Relaxed structures from a DFT study of an adlayer of NH on Sc/Si-terminated ScSi(010) (axes c < a < b)

They can include metastable forms and reference structures, such as a clean host or a free molecule. Learned potentials proposed many of the starting structures, and made any amorphous part.

A slab (H16N16Sc32Si32), relaxed in rev-vdW-DF2 with the first 32 atoms held:
96
Lattice="10.8048 0 0 -0.896 10.7675 0 0 0 25" pbc="T T F"
Sc 0.619 0.673 6
Sc 6.022 0.673 6
Sc 3.096 3.365 6
Sc 8.499 3.365 6
Sc 0.171 6.057 6
Sc 5.574 6.057 6
Sc 2.648 8.749 6
Sc 8.051 8.749 6
Si 3.321 0.673 6.562
Si 8.723 0.673 6.562
Si 0.395 3.365 6.562
Si 5.798 3.365 6.562
Si 2.873 6.057 6.562
Si 8.275 6.057 6.562
Si -0.053 8.749 6.562
Si 5.35 8.749 6.562
Si 4.559 2.019 8.182
Si 9.961 2.019 8.182
Si 1.634 4.711 8.182
Si 7.036 4.711 8.182
Si 4.111 7.403 8.182
Si 9.514 7.403 8.182
Si 1.186 10.095 8.182
Si 6.588 10.095 8.182
Sc 1.858 2.019 8.744
Sc 7.26 2.019 8.744
Sc 4.335 4.711 8.744
Sc 9.738 4.711 8.744
Sc 1.41 7.403 8.744
Sc 6.812 7.403 8.744
Sc 3.887 10.095 8.744
Sc 9.289 10.095 8.744
Sc 9.839 2.057 10.946
Sc 1.657 4.641 10.919
Sc 6.674 10.121 10.932
Sc 4.464 2.063 10.979
Sc 9.566 7.488 10.988
Sc 7.007 4.744 11.095
Sc 4.182 7.462 11.132
Sc 1.224 10.096 11.218
Si 6.904 7.417 11.323
Si 1.715 1.981 11.435
Si 7.165 2.016 11.433
Si 3.94 10.14 11.447
Si 9.35 10.193 11.373
Si 4.347 4.723 11.464
Si 9.748 4.712 11.457
Si 1.488 7.351 11.489
Si 0.064 6.121 12.996
Si 8.179 8.776 12.974
Si 3.033 3.264 13.087
Si 8.367 3.35 13.135
Si 2.442 8.901 13.352
Si 6.147 6.326 13.459
Sc 2.757 5.938 13.632
N 4.599 7.154 13.562
Sc 5.509 9.161 13.621
Sc 8.914 0.607 13.703
Sc 0.277 3.345 13.72
Sc 3.768 0.761 13.819
Sc 5.645 3.562 13.921
N 7.2 7.704 14.128
N 9.129 9.562 14.293
Si 1.1 0.639 14.381
N 2.147 2.167 14.394
N 3.73 4.295 14.447
N 0.875 5.272 14.356
N 7.488 2.301 14.451
N 9.242 4.135 14.508
H 4.298 7.425 14.517
N 3.637 9.677 14.456
Si 6.323 0.975 14.625
N 1.9 7.747 14.579
N 10.447 1.532 14.812
Sc 8.592 6.066 14.797
N 6.453 5.302 14.912
H 7.166 7.953 15.135
Sc -0.032 8.525 15.101
N 6.418 10.436 15.146
H 0.509 5.651 15.244
H 8.637 9.512 15.208
N 4.973 1.757 15.324
H 2.348 2.452 15.364
H 7.754 2.628 15.388
H 9.229 3.606 15.39
H 3.428 4.022 15.389
H 2.38 7.931 15.475
H 3.401 9.645 15.456
H 5.861 5.591 15.706
N 0.794 10.41 15.677
H 10.324 1.472 15.833
N 9.686 7.11 16.145
H 6.648 10.303 16.137
H 4.835 1.93 16.326
H 1.802 0.11 16.584
H 9.836 6.89 17.137

A slab (H16N16Sc32Si32), relaxed in rev-vdW-DF2 with the first 32 atoms held:
96
Lattice="10.8048 0 0 -0.896 10.7675 0 0 0 25" pbc="T T F"
Sc 0.619 0.673 6
Sc 6.022 0.673 6
Sc 3.096 3.365 6
Sc 8.499 3.365 6
Sc 0.171 6.057 6
Sc 5.574 6.057 6
Sc 2.648 8.749 6
Sc 8.051 8.749 6
Si 3.321 0.673 6.562
Si 8.723 0.673 6.562
Si 0.395 3.365 6.562
Si 5.798 3.365 6.562
Si 2.873 6.057 6.562
Si 8.275 6.057 6.562
Si -0.053 8.749 6.562
Si 5.35 8.749 6.562
Si 4.559 2.019 8.182
Si 9.961 2.019 8.182
Si 1.634 4.711 8.182
Si 7.036 4.711 8.182
Si 4.111 7.403 8.182
Si 9.514 7.403 8.182
Si 1.186 10.095 8.182
Si 6.588 10.095 8.182
Sc 1.858 2.019 8.744
Sc 7.26 2.019 8.744
Sc 4.335 4.711 8.744
Sc 9.738 4.711 8.744
Sc 1.41 7.403 8.744
Sc 6.812 7.403 8.744
Sc 3.887 10.095 8.744
Sc 9.289 10.095 8.744
Sc 9.423 7.456 10.892
Sc 1.288 10.065 10.898
Sc 6.598 10.165 10.888
Sc 7.065 4.739 10.984
Sc 4.057 7.362 11.012
Sc 4.59 2.041 11.104
Sc 1.616 4.691 11.078
Sc 10.051 2.13 11.205
Si 1.299 7.407 11.322
Si 1.908 1.926 11.442
Si 7.343 2.031 11.401
Si 4.342 4.706 11.408
Si 9.389 10.19 11.385
Si 9.749 4.82 11.525
Si 3.962 10.079 11.462
Si 6.715 7.337 11.608
Si 7.992 8.956 12.757
Si 2.653 8.51 13.076
Si 8.32 3.63 13.183
Si 2.684 3.68 13.243
Si 0.484 6.272 13.239
Si 6.282 1.214 13.395
Sc 3.265 0.374 13.625
N 4.719 1.932 13.579
Sc -0.21 8.896 13.591
Si 0.615 1.265 13.819
Sc 5.603 4.094 13.776
Sc 5.328 8.813 13.786
Sc 8.824 0.727 13.9
Sc 7.944 6.298 14.125
N 7.248 2.529 14.214
N 1.668 7.444 14.208
N 1.922 2.416 14.288
N 9.976 6.933 14.291
N 8.67 9.524 14.312
N 3.389 9.485 14.427
H 4.47 2.19 14.548
N 5.943 10.737 14.476
N 3.65 4.285 14.599
N 0.539 10.606 14.562
N 8.948 4.462 14.661
Sc 0.106 3.861 14.767
N 10.242 1.74 15.126
H 1.324 7.888 15.082
H 8.306 9.047 15.14
H 7.344 2.515 15.239
H 2.116 2.436 15.305
H -0.539 6.664 15.25
N 6.57 7.846 15.297
N 6.382 5.176 15.396
H 3.179 9.129 15.37
H 6.564 0.155 15.452
H 3.571 3.711 15.455
H 8.486 4.053 15.478
Sc 2.684 5.951 15.452
Si 5.363 6.599 15.5
H 0.356 10.668 15.572
H 10.434 1.346 16.06
H 6.872 8.405 16.106
N 1.06 4.921 16.191
H 6.779 4.814 16.272
N 4.141 6.658 16.717
H 0.714 5.097 17.143
H 4.361 6.632 17.717
